Relaxed surfaces of NaFe12Sb6 (P-31m)

Miller indices refer to the conventional cell with roughly a = 9.4 Å, c = 4.2 Å. A slab's termination, or an adsorbate's site, needn't be the most stable one. Unless it was free, the lattice is the bulk crystal's, which may come from another functional.

A (10-10) slab (48 Fe, 4 Na and 24 Sb atoms, net moment 128.4 μB), relaxed in r2SCAN:
76
Lattice="4.2602 0 0 0 18.8056 0 0 0 31.1061" pbc="T T F"
Na 0 0 7.349
Sb 3.194 3.246 7.471
Sb 1.066 15.56 7.471
Fe 1.068 3.93 8.868
Fe 3.193 14.876 8.868
Fe 3.197 5.176 9.221
Fe 1.063 13.63 9.221
Sb 3.199 7.801 9.83
Sb 1.061 11.005 9.83
Sb 1.101 1.432 9.962
Sb 3.159 17.374 9.962
Fe 1.07 6.184 10.224
Fe 3.191 12.621 10.224
Fe 3.219 3.031 10.318
Fe 1.042 15.774 10.318
Fe 1.082 3.995 11.277
Fe 3.179 14.81 11.277
Fe 1.067 8.632 11.406
Fe 3.193 10.174 11.406
Fe 3.222 5.547 11.523
Fe 1.039 13.259 11.523
Fe 3.199 0.747 11.7
Fe 1.061 18.058 11.7
Fe 1.063 1.555 12.738
Fe 3.206 8.101 12.669
Fe 1.054 10.705 12.669
Fe 3.197 17.25 12.738
Sb 3.18 3.249 13.013
Sb 1.102 6.318 12.952
Sb 3.159 12.488 12.952
Sb 1.08 15.556 13.013
Fe 3.199 0.642 14.117
Fe 1.064 8.749 14.13
Fe 3.197 10.057 14.13
Fe 1.061 18.163 14.117
Sb 1.088 1.708 15.553
Na 0.174 4.746 15.553
Sb 3.178 7.705 15.553
Sb 1.082 11.1 15.553
Na 4.086 14.06 15.553
Sb 3.173 17.097 15.553
Fe 3.199 0.642 16.989
Fe 1.064 8.749 16.976
Fe 3.197 10.057 16.976
Fe 1.061 18.163 16.989
Sb 3.18 3.249 18.093
Sb 1.08 15.556 18.093
Sb 1.102 6.318 18.154
Sb 3.159 12.488 18.154
Fe 1.063 1.555 18.368
Fe 3.206 8.101 18.437
Fe 1.054 10.705 18.437
Fe 3.197 17.25 18.368
Fe 3.199 0.747 19.406
Fe 1.061 18.058 19.406
Fe 3.222 5.547 19.583
Fe 1.039 13.259 19.583
Fe 1.067 8.632 19.701
Fe 3.193 10.174 19.701
Fe 1.082 3.995 19.829
Fe 3.179 14.81 19.829
Fe 3.219 3.031 20.788
Fe 1.042 15.774 20.788
Fe 1.07 6.184 20.882
Fe 3.191 12.621 20.882
Sb 1.101 1.432 21.145
Sb 3.159 17.374 21.145
Sb 3.199 7.801 21.276
Sb 1.061 11.005 21.276
Fe 3.197 5.176 21.885
Fe 1.063 13.63 21.885
Fe 1.068 3.93 22.238
Fe 3.193 14.876 22.238
Sb 3.194 3.246 23.635
Sb 1.066 15.56 23.635
Na 0 0 23.757

A (11-20) slab (36 Fe, 3 Na and 18 Sb atoms, net moment 96 μB), relaxed in r2SCAN:
57
Lattice="4.2602 0 0 0 16.2861 0 0 0 27.6391" pbc="T T F"
Sb 1.022 0 7.437
Sb 1.028 5.132 7.362
Sb 1.028 11.154 7.362
Fe 1.023 2.638 8.069
Fe 1.023 13.648 8.069
Fe 3.155 3.957 8.363
Fe 3.155 12.329 8.363
Fe 3.153 1.358 8.572
Fe 3.153 14.928 8.572
Na 1.071 8.143 8.773
Fe 1.01 1.316 10.006
Fe 1.042 4.105 9.996
Fe 1.042 12.181 9.996
Fe 1.01 14.971 10.006
Fe 3.172 2.838 10.481
Sb 3.179 5.69 10.524
Sb 3.179 10.596 10.524
Fe 3.172 13.448 10.481
Sb 3.116 0 11.009
Sb 1.061 8.143 12.069
Sb 1.066 2.695 12.328
Fe 1.056 5.431 12.347
Fe 1.056 10.855 12.347
Sb 1.066 13.591 12.328
Fe 3.19 4.321 13.029
Fe 3.19 11.965 13.029
Fe 3.192 6.768 13.167
Fe 3.192 9.518 13.167
Na 0 0 13.82
Fe 1.068 6.768 14.472
Fe 1.068 9.518 14.472
Fe 1.071 4.321 14.61
Fe 1.071 11.965 14.61
Sb 3.194 2.695 15.311
Fe 3.204 5.431 15.292
Fe 3.204 10.855 15.292
Sb 3.194 13.591 15.311
Sb 3.199 8.143 15.57
Sb 1.144 0 16.63
Sb 1.081 5.69 17.115
Sb 1.081 10.596 17.115
Fe 1.089 2.838 17.158
Fe 1.089 13.448 17.158
Fe 3.251 1.316 17.633
Fe 3.218 4.105 17.643
Fe 3.218 12.181 17.643
Fe 3.251 14.971 17.633
Na 3.189 8.143 18.866
Fe 1.108 1.358 19.067
Fe 1.108 14.928 19.067
Fe 1.105 3.957 19.276
Fe 1.105 12.329 19.276
Fe 3.237 2.638 19.57
Fe 3.237 13.648 19.57
Sb 3.239 0 20.202
Sb 3.232 5.132 20.277
Sb 3.232 11.154 20.277

A (0001) slab (36 Fe, 3 Na and 18 Sb atoms, net moment 99.5 μB), relaxed in r2SCAN:
57
Lattice="9.4028 0 0 -4.7014 8.1431 0 0 0 25.5138" pbc="T T F"
Sb 5.979 0 7.025
Sb 1.712 2.965 7.025
Sb -2.989 5.178 7.025
Fe 3.869 1.503 7.576
Fe 6.167 2.599 7.576
Fe 4.069 4.041 7.576
Fe -0.633 4.102 7.576
Fe 1.466 5.544 7.576
Fe -0.833 6.64 7.576
Na 0 0 7.786
Sb 2.853 0 9.612
Fe 5.327 1.377 9.557
Sb -1.427 2.471 9.612
Fe 3.231 2.842 9.557
Fe 5.547 3.924 9.557
Fe 0.846 4.219 9.557
Fe -1.471 5.301 9.557
Sb 3.275 5.672 9.612
Fe 0.625 6.766 9.557
Sb 6.389 0 11.688
Fe 4.022 1.449 11.684
Sb 1.507 2.61 11.688
Fe 6.137 2.759 11.684
Fe 3.945 3.935 11.684
Fe -0.757 4.208 11.684
Fe 1.436 5.384 11.684
Sb -3.195 5.533 11.688
Fe -0.679 6.694 11.684
Na 0 0 12.757
Sb 3.014 0 13.826
Fe 5.38 1.449 13.829
Sb -1.507 2.61 13.826
Fe 3.266 2.759 13.829
Fe 5.458 3.935 13.829
Fe 0.757 4.208 13.829
Fe -1.436 5.384 13.829
Sb 3.195 5.533 13.826
Fe 0.679 6.694 13.829
Sb 6.55 0 15.902
Sb 1.427 2.471 15.902
Sb -3.275 5.672 15.902
Fe 4.076 1.377 15.957
Fe 6.172 2.842 15.957
Fe 3.856 3.924 15.957
Fe -0.846 4.219 15.957
Fe 1.471 5.301 15.957
Fe -0.625 6.766 15.957
Na 0 0 17.728
Fe 5.534 1.503 17.938
Fe 3.236 2.599 17.938
Fe 5.334 4.041 17.938
Fe 0.633 4.102 17.938
Fe -1.466 5.544 17.938
Fe 0.833 6.64 17.938
Sb 3.424 0 18.489
Sb -1.712 2.965 18.489
Sb 2.989 5.178 18.489

A (10-10) slab (24 Fe, 2 Na and 12 Sb atoms, net moment 63.9 μB), relaxed in r2SCAN with the first 13 atoms held:
38
Lattice="4.2602 0 0 0 9.4028 0 0 0 29.6788" pbc="T T F"
Fe 3.198 0.787 11.628
Fe 1.062 8.616 11.628
Fe 1.062 1.442 12.763
Fe 3.198 7.961 12.763
Sb 3.174 3.205 12.961
Sb 1.087 6.198 12.961
Fe 3.198 0.655 14.126
Fe 1.062 8.748 14.126
Sb 1.087 1.708 15.553
Na 0 4.701 15.553
Sb 3.174 7.695 15.553
Fe 3.198 0.655 16.98
Fe 1.062 8.748 16.98
Na 0 0 7.367
Sb 3.176 3.108 7.557
Sb 1.084 6.295 7.557
Fe 1.064 4.074 8.933
Fe 3.196 5.329 8.933
Sb 1.091 1.485 9.949
Sb 3.169 7.918 9.949
Fe 3.205 3.115 10.27
Fe 1.055 6.288 10.27
Fe 1.064 3.921 11.324
Fe 3.197 5.481 11.324
Sb 3.165 3.172 18.052
Sb 1.095 6.231 18.052
Fe 1.057 1.455 18.403
Fe 3.203 7.948 18.403
Fe 3.193 0.739 19.53
Fe 1.068 8.664 19.53
Fe 1.057 3.932 19.605
Fe 3.204 5.47 19.605
Fe 3.193 3.135 20.748
Fe 1.067 6.268 20.748
Sb 1.061 1.505 21.23
Sb 3.199 7.898 21.23
Fe 1.065 4.075 21.901
Fe 3.196 5.327 21.901

A (21-30) slab (48 Fe, 4 Na and 24 Sb atoms, net moment 127.6 μB), relaxed in r2SCAN with the first 31 atoms held:
76
Lattice="4.2602 0 0 0 24.8775 0 0 0 28.5156" pbc="T T F"
Sb 3.174 1.211 11.606
Fe 3.198 23.298 11.872
Fe 1.062 6.761 12.118
Fe 3.198 11.051 12.093
Sb 3.174 20.598 12.447
Sb 1.087 4.04 12.586
Fe 3.198 8.248 12.633
Fe 3.198 5.77 12.975
Fe 1.062 13.777 13.037
Fe 1.062 11.299 13.38
Sb 3.174 15.507 13.427
Sb 1.087 23.826 13.566
Fe 1.062 8.495 13.92
Fe 3.198 12.786 13.895
Fe 1.062 21.126 14.141
Sb 1.087 18.335 14.407
Na 0 1.777 14.545
Fe 1.062 6.067 14.521
Fe 3.198 22.364 14.57
Sb 3.174 10.096 14.684
Fe 3.198 7.306 14.95
Fe 1.062 15.645 15.195
Fe 3.198 19.936 15.171
Sb 3.174 4.605 15.525
Sb 1.087 12.924 15.664
Fe 3.198 17.133 15.711
Fe 3.198 14.655 16.053
Fe 1.062 22.661 16.115
Fe 1.062 20.184 16.458
Sb 3.174 24.392 16.505
Sb 1.087 7.833 16.643
Sb 1.079 5.547 7.179
Sb 1.078 0.523 8.222
Fe 1.083 3.246 8.331
Fe 3.21 4.602 8.422
Na 1.037 8.474 8.37
Fe 3.21 2.082 9.035
Sb 1.075 20.301 9.297
Fe 1.081 22.904 9.302
Sb 3.201 11.737 9.455
Fe 3.207 24.251 9.58
Fe 1.061 5.027 10.001
Fe 3.206 21.729 9.974
Sb 3.189 6.678 10.28
Fe 1.053 2.332 10.467
Sb 1.072 14.862 10.57
Fe 3.192 3.879 10.704
Na 3.221 17.759 10.727
Fe 1.072 12.283 10.951
Fe 1.056 24.581 10.954
Sb 1.068 9.503 11.299
Fe 3.202 13.438 11.497
Fe 1.055 21.99 11.541
Fe 1.063 17.422 16.974
Fe 3.194 21.601 17.009
Fe 1.074 5.109 17.34
Sb 1.103 2.308 17.401
Fe 3.21 6.446 17.512
Fe 1.056 14.911 17.561
Sb 3.193 18.913 17.832
Na 4.019 10.722 17.937
Fe 3.189 16.241 17.862
Fe 1.054 24.565 18.085
Fe 3.217 3.72 18.224
Sb 3.18 13.82 18.738
Fe 3.203 1.082 18.769
Sb 1.064 21.847 18.845
Fe 1.064 6.723 19.135
Fe 3.196 23.511 19.088
Fe 1.07 4.174 19.561
Fe 3.197 5.521 19.741
Sb 3.188 8.109 19.814
Fe 1.069 1.633 20.04
Fe 1.067 24.145 20.345
Fe 3.197 0.401 20.973
Sb 3.201 3.115 20.994

A (2-1-11) slab (48 Fe, 4 Na and 24 Sb atoms, net moment 130.2 μB), relaxed in r2SCAN:
76
Lattice="10.3229 0 0 -2.5242 10.0095 0 0 0 26.9221" pbc="T T F"
Fe 5.086 0.183 7.702
Fe 3.08 1.619 7.745
Fe 0.816 3.383 7.745
Fe -1.067 4.977 7.702
Sb 7.453 1.168 8.171
Sb -0.69 7.512 8.171
Sb 3.308 4.245 8.319
Sb 0.771 0.99 8.833
Sb 6.903 4.56 8.835
Sb 2.734 7.809 8.835
Na 6.384 8.194 8.809
Fe 5.213 2.404 8.858
Fe 1.057 5.642 8.858
Fe 9.146 2.966 9.088
Fe 0.639 9.594 9.088
Fe 5.368 0.29 10.085
Fe 3.18 1.946 10.091
Fe 1.109 3.56 10.091
Fe -1.031 5.276 10.085
Fe 6.972 2.448 10.585
Fe 0.669 7.359 10.585
Fe 4.844 4.03 10.677
Fe 2.723 5.682 10.677
Sb 5.176 6.644 11.462
Fe 7.146 4.72 11.627
Fe 2.829 8.083 11.627
Na 0.074 0.095 11.822
Sb 9.37 3.07 11.763
Sb 0.685 9.836 11.763
Fe 4.99 1.946 11.955
Fe 0.667 5.314 11.955
Sb 7.17 0.173 12.105
Sb -1.585 6.994 12.105
Sb 2.675 3.434 12.308
Fe 5.153 4.338 13.121
Fe 2.946 6.057 13.121
Fe 7.013 2.764 13.213
Fe 0.965 7.476 13.213
Fe 8.592 4.79 13.709
Fe 2.544 9.502 13.709
Fe 6.611 6.209 13.801
Fe 4.404 7.928 13.801
Sb 6.882 8.832 14.615
Sb 4.912 2.084 14.817
Sb 0.819 5.272 14.817
Fe 7.091 0.311 14.967
Fe -1.433 6.952 14.967
Na 1.684 2.162 15.101
Sb 8.872 2.43 15.159
Sb 0.187 9.197 15.159
Fe 6.728 4.183 15.295
Fe 2.411 7.546 15.295
Sb 4.381 5.623 15.46
Fe 6.834 6.584 16.246
Fe 4.713 8.237 16.246
Fe 8.888 4.907 16.337
Fe 2.585 9.818 16.337
Fe 8.901 0.311 16.831
Fe 6.713 1.966 16.838
Fe 0.265 6.991 16.838
Fe -1.875 8.706 16.831
Fe 8.918 2.672 17.834
Fe 0.411 9.3 17.834
Sb 0.987 1.267 18.09
Na 3.172 4.072 18.113
Sb 6.823 4.457 18.087
Fe 8.5 6.624 18.064
Sb 2.654 7.706 18.087
Fe 4.344 9.862 18.064
Sb 6.249 8.021 18.603
Sb 4.628 1.088 18.751
Sb -0.076 4.754 18.751
Fe 9.001 0.638 19.177
Fe 6.995 2.074 19.22
Fe 0.301 7.29 19.22
Fe -1.582 8.884 19.177

A (10-11) slab (36 Fe, 3 Na and 18 Sb atoms, net moment 98.6 μB), relaxed in r2SCAN:
57
Lattice="9.4028 0 0 4.7014 9.1902 0 0 0 26.7133" pbc="T T F"
Fe 10.263 4.312 7.617
Sb 3.07 2.878 7.725
Fe 8.04 3.328 8.235
Sb 10.824 6.68 8.51
Fe 10.089 2.2 8.777
Sb 7.764 0.848 8.899
Fe 5.314 1.938 8.865
Na 4.624 7.289 9.396
Fe 3.172 0.94 9.455
Fe 8.902 5.187 9.557
Sb 6.208 4.433 9.765
Fe 11.075 4.172 9.917
Fe 10.234 8.901 9.945
Sb 7.877 7.655 10.346
Fe 3.932 3.014 10.577
Fe 8.569 3.043 10.598
Fe 6.256 1.92 11.116
Fe 10.205 6.51 11.181
Sb 1.495 1.788 11.3
Fe 4.113 0.797 11.71
Fe 7.914 5.24 11.845
Sb 3.253 5.448 11.773
Fe 10.119 4.305 12.256
Fe 5.485 3.915 12.441
Sb 11.147 8.724 12.478
Fe 3.277 2.958 13.001
Fe 8.749 7.396 12.988
Sb 7.925 2.789 13.209
Na 0 0 13.357
Sb 6.179 6.401 13.504
Fe 5.355 1.794 13.725
Fe 10.827 6.232 13.713
Sb 2.957 0.466 14.235
Fe 8.619 5.275 14.272
Fe 3.985 4.886 14.458
Sb 10.851 3.742 14.941
Fe 6.19 3.95 14.868
Fe 9.991 8.393 15.003
Sb 12.61 7.402 15.413
Fe 3.899 2.68 15.533
Fe 7.848 7.27 15.598
Fe 5.535 6.148 16.115
Fe 10.172 6.176 16.136
Sb 6.227 1.536 16.368
Fe 3.87 0.289 16.768
Fe 3.029 5.019 16.796
Sb 7.896 4.758 16.949
Fe 5.202 4.003 17.156
Na 9.48 1.901 17.317
Fe 10.932 8.25 17.258
Fe 8.79 7.252 17.848
Sb 6.341 8.342 17.815
Fe 4.015 6.99 17.936
Sb 3.28 2.51 18.204
Fe 6.064 5.863 18.479
Sb 11.034 6.312 18.988
Fe 3.841 4.879 19.097

A (11-21) slab (48 Fe, 4 Na and 24 Sb atoms, net moment 131.7 μB), relaxed in r2SCAN:
76
Lattice="10.3229 0 0 -2.5242 10.0095 0 0 0 28.1953" pbc="T T F"
Sb 5.672 7.28 7.329
Fe 7.46 5.332 7.77
Fe 3.346 8.538 7.77
Sb 6.234 3.035 7.975
Sb 1.419 6.787 7.975
Fe 5.907 0.75 9.232
Fe -0.717 5.911 9.232
Fe 7.546 7.253 9.217
Fe 5.187 9.09 9.217
Na 1.142 1.466 9.59
Fe 5.878 5.418 9.558
Fe 3.816 7.024 9.558
Fe 7.875 4.035 9.845
Fe 1.987 8.622 9.845
Sb 3.519 4.517 10.541
Sb 8.116 1.37 10.577
Sb -0.656 8.205 10.577
Fe 5.816 2.97 10.7
Fe 1.457 6.366 10.7
Sb 3.985 0.972 11.099
Sb -0.032 4.102 11.099
Fe 8.113 5.956 11.209
Fe 3.792 9.323 11.209
Sb 5.889 7.558 11.325
Fe 5.87 4.931 12.08
Fe 3.346 6.898 12.08
Fe 7.859 3.561 12.321
Fe 1.531 8.491 12.321
Na 7.681 9.859 12.618
Fe 6.247 1.613 12.737
Fe 0.036 6.451 12.737
Fe 4.23 3.146 12.838
Fe 2.016 4.871 12.838
Sb 1.801 2.312 13.832
Fe 4.13 0.819 13.903
Fe -0.216 4.204 13.903
Sb 7.854 5.866 13.867
Sb 3.768 9.05 13.867
Sb 8.51 1.887 14.329
Fe 6.256 3.548 14.292
Fe 1.911 6.934 14.292
Sb -0.251 8.713 14.329
Sb 4.24 5.441 14.363
Fe 4.024 2.882 15.357
Fe 1.81 4.607 15.357
Fe 6.004 1.302 15.459
Fe -0.206 6.14 15.459
Na 6.158 7.904 15.577
Fe 8.505 4.192 15.874
Fe 1.985 9.272 15.874
Fe 2.694 0.855 16.116
Fe 0.171 2.821 16.116
Sb 0.152 0.195 16.871
Fe 8.251 1.797 16.987
Fe -0.275 8.44 16.987
Sb 6.073 3.651 17.096
Sb 2.055 6.781 17.096
Fe 4.583 1.387 17.495
Fe 0.225 4.783 17.495
Sb 8.247 6.383 17.618
Sb 4.172 9.558 17.618
Sb 2.521 3.236 17.654
Fe 8.489 3.718 18.35
Fe 1.529 9.14 18.35
Fe 2.225 0.729 18.638
Fe 0.163 2.335 18.638
Na 4.898 6.287 18.605
Fe 8.818 0.5 18.978
Fe 6.758 1.842 18.964
Fe 0.134 7.003 18.964
Fe -1.671 8.672 18.978
Sb 4.622 0.966 20.221
Sb -0.194 4.718 20.221
Fe 8.903 2.421 20.425
Fe 0.17 9.225 20.425
Sb 0.368 0.473 20.866

A (21-31) slab (60 Fe, 5 Na and 30 Sb atoms, net moment 162.7 μB), relaxed in r2SCAN with the first 41 atoms held:
95
Lattice="10.3229 0 0 0.766 12.6659 0 0 0 28.5053" pbc="T T F"
Fe 4.004 3.02 11.663
Na 2.524 9.694 11.758
Fe 0.278 3.702 11.853
Sb 1.812 1.382 12.028
Fe 10.317 6.128 12.408
Fe 8.723 8.238 12.4
Sb 8.511 1.952 12.506
Fe 6.199 0.38 12.708
Fe 8.286 4.694 12.686
Sb 8.811 10.962 12.822
Fe 6.813 6.699 12.887
Fe 6.034 2.995 13.123
Sb 4.802 11.398 13.188
Fe 4.561 5 13.324
Fe 6.648 9.314 13.303
Sb 4.336 7.742 13.504
Fe 4.124 1.455 13.611
Fe 2.53 3.565 13.602
Sb 0.712 8.312 13.983
Fe 2.246 5.992 14.157
Na 0 0 14.253
Fe 8.843 6.674 14.348
Sb 10.376 4.354 14.523
Fe 8.559 9.1 14.903
Fe 6.965 11.21 14.895
Sb 6.753 4.924 15.001
Fe 4.441 3.352 15.203
Fe 6.528 7.666 15.181
Sb 6.287 1.268 15.317
Fe 5.054 9.671 15.382
Fe 4.276 5.967 15.618
Sb 2.278 1.704 15.683
Fe 2.803 7.972 15.819
Fe 4.89 12.286 15.797
Sb 2.578 10.714 15.999
Fe 2.366 4.428 16.106
Fe 0.772 6.538 16.097
Sb 9.277 11.284 16.477
Na 8.565 2.972 16.748
Fe 10.811 8.964 16.652
Fe 7.085 9.646 16.843
Sb 1.52 4.983 7.73
Fe 1.943 2.409 7.781
Fe 10.34 0.819 8.021
Sb 7.85 1.954 8.385
Fe 8.954 11.96 8.486
Fe 10.138 3.279 8.629
Sb 4.259 2.251 8.938
Fe 7.02 10.48 8.939
Na 4.133 6.509 8.955
Sb 4.552 11.375 9.074
Fe 5.96 0.206 9.289
Fe 2.02 0.61 9.485
Sb 0.833 11.447 9.724
Fe 1.931 3.202 9.989
Fe 10.454 5.26 10.036
Sb 10.246 7.873 10.107
Fe 10.035 1.538 10.273
Fe 8.909 10.104 10.319
Fe 8.488 3.672 10.434
Sb 6.658 8.425 10.621
Fe 8.647 12.653 10.718
Fe 6.302 2.047 10.865
Sb 6.066 4.793 10.934
Fe 8.348 6.24 10.912
Fe 4.253 0.562 11.096
Fe 6.568 11.111 11.182
Sb 2.491 5.402 11.48
Sb 8.598 7.264 17.026
Fe 4.521 1.555 17.324
Fe 6.835 12.104 17.409
Fe 2.741 6.425 17.593
Sb 5.023 7.872 17.571
Fe 4.787 10.619 17.64
Fe 2.442 0.013 17.788
Sb 4.431 4.241 17.885
Fe 2.601 8.994 18.071
Fe 2.18 2.562 18.186
Fe 1.053 11.128 18.233
Sb 0.843 4.792 18.398
Fe 0.635 7.406 18.469
Fe 9.158 9.464 18.516
Sb 10.255 1.219 18.781
Fe 9.068 12.056 19.02
Fe 5.128 12.46 19.216
Sb 6.536 1.291 19.432
Na 6.956 6.157 19.55
Fe 4.069 2.186 19.567
Sb 6.83 10.415 19.567
Fe 0.951 9.386 19.877
Fe 2.135 0.706 20.019
Sb 3.239 10.712 20.12
Fe 0.748 11.847 20.484
Fe 9.146 10.257 20.724
Sb 9.569 7.682 20.775

A (3-1-21) slab (60 Fe, 5 Na and 30 Sb atoms, net moment 162.9 μB), relaxed in r2SCAN with the first 40 atoms held:
95
Lattice="10.3229 0 0 -0.766 12.6659 0 0 0 28.4991" pbc="T T F"
Fe 7.196 4.502 11.656
Fe 0.603 5.191 11.853
Sb 9.408 2.898 12.05
Fe 0.883 7.611 12.402
Fe 2.481 9.728 12.4
Sb 2.673 3.408 12.478
Fe 5.005 1.87 12.708
Fe 2.913 6.176 12.68
Sb 2.409 12.478 12.844
Fe 4.392 8.189 12.887
Na 0 0 13.002
Fe 5.165 4.477 13.117
Sb 7.148 0.188 13.16
Fe 6.643 6.49 13.324
Fe 4.552 10.796 13.296
Sb 6.884 9.258 13.526
Fe 7.076 2.938 13.605
Fe 8.674 5.055 13.602
Sb 0.149 9.768 13.954
Fe 8.954 7.474 14.151
Fe 2.361 8.164 14.348
Sb 0.843 5.87 14.545
Fe 5.005 0.034 14.895
Fe 2.641 10.583 14.897
Sb 4.431 6.38 14.973
Fe 6.763 4.842 15.203
Fe 4.672 9.149 15.175
Sb 4.933 2.784 15.339
Fe 6.15 11.161 15.382
Na 1.758 2.972 15.497
Fe 6.924 7.449 15.612
Sb 8.906 3.16 15.655
Fe 7.076 1.103 15.791
Fe 8.402 9.462 15.819
Sb 8.642 12.231 16.021
Fe 8.834 5.91 16.099
Fe 0.109 8.028 16.097
Sb 2.673 0.074 16.449
Fe 0.389 10.447 16.646
Fe 4.119 11.136 16.843
Sb -0.312 6.509 7.483
Fe 9.294 3.939 7.733
Fe 0.807 2.193 8.085
Sb 2.538 6.889 8.178
Sb 3.31 3.223 8.433
Fe 3.009 0.534 8.578
Na 7.064 6.98 8.588
Fe 1.092 4.645 8.671
Sb 6.934 3.697 8.903
Fe 4.323 11.859 8.911
Sb 7.463 0.279 8.99
Fe 5.223 1.613 9.368
Fe 9.158 2.21 9.482
Sb 0.749 0.195 9.83
Fe 9.298 4.717 9.959
Fe 0.664 6.718 10.063
Sb 0.811 9.432 10.238
Fe 1.121 2.942 10.33
Fe 2.724 5.175 10.391
Fe 2.401 11.515 10.357
Sb 4.571 9.844 10.62
Fe 3.256 1.435 10.744
Na 7.945 10.434 10.681
Fe 4.865 3.555 10.843
Fe 2.774 7.741 10.856
Sb 5.131 6.292 10.966
Fe 6.936 2.055 11.113
Fe 4.615 12.574 11.162
Sb 8.685 6.906 11.465
Sb 2.626 8.758 17.09
Fe 5.095 0.961 17.401
Fe 6.734 3.03 17.372
Sb 6.171 9.361 17.543
Fe 8.462 7.93 17.616
Fe 6.386 12.116 17.648
Fe 8.776 1.441 17.793
Sb 6.744 5.769 17.853
Na 3.283 5.578 18.047
Fe 8.573 10.49 18.069
Fe 8.909 4.089 18.151
Fe -0.127 12.585 18.251
Sb 0.011 6.288 18.439
Fe 0.245 8.912 18.436
Fe 1.977 10.945 18.456
Sb 0.89 2.783 18.705
Fe 2.887 0.999 18.935
Fe 6.769 1.333 19.198
Sb 4.615 2.846 19.425
Sb 4.298 11.859 19.512
Fe 7.029 3.806 19.628
Fe -0.125 10.866 19.853
Fe 8.966 2.295 19.963
Sb 7.903 12.257 20.119
Fe 0.769 0.807 20.45
Fe 1.881 12.013 20.561
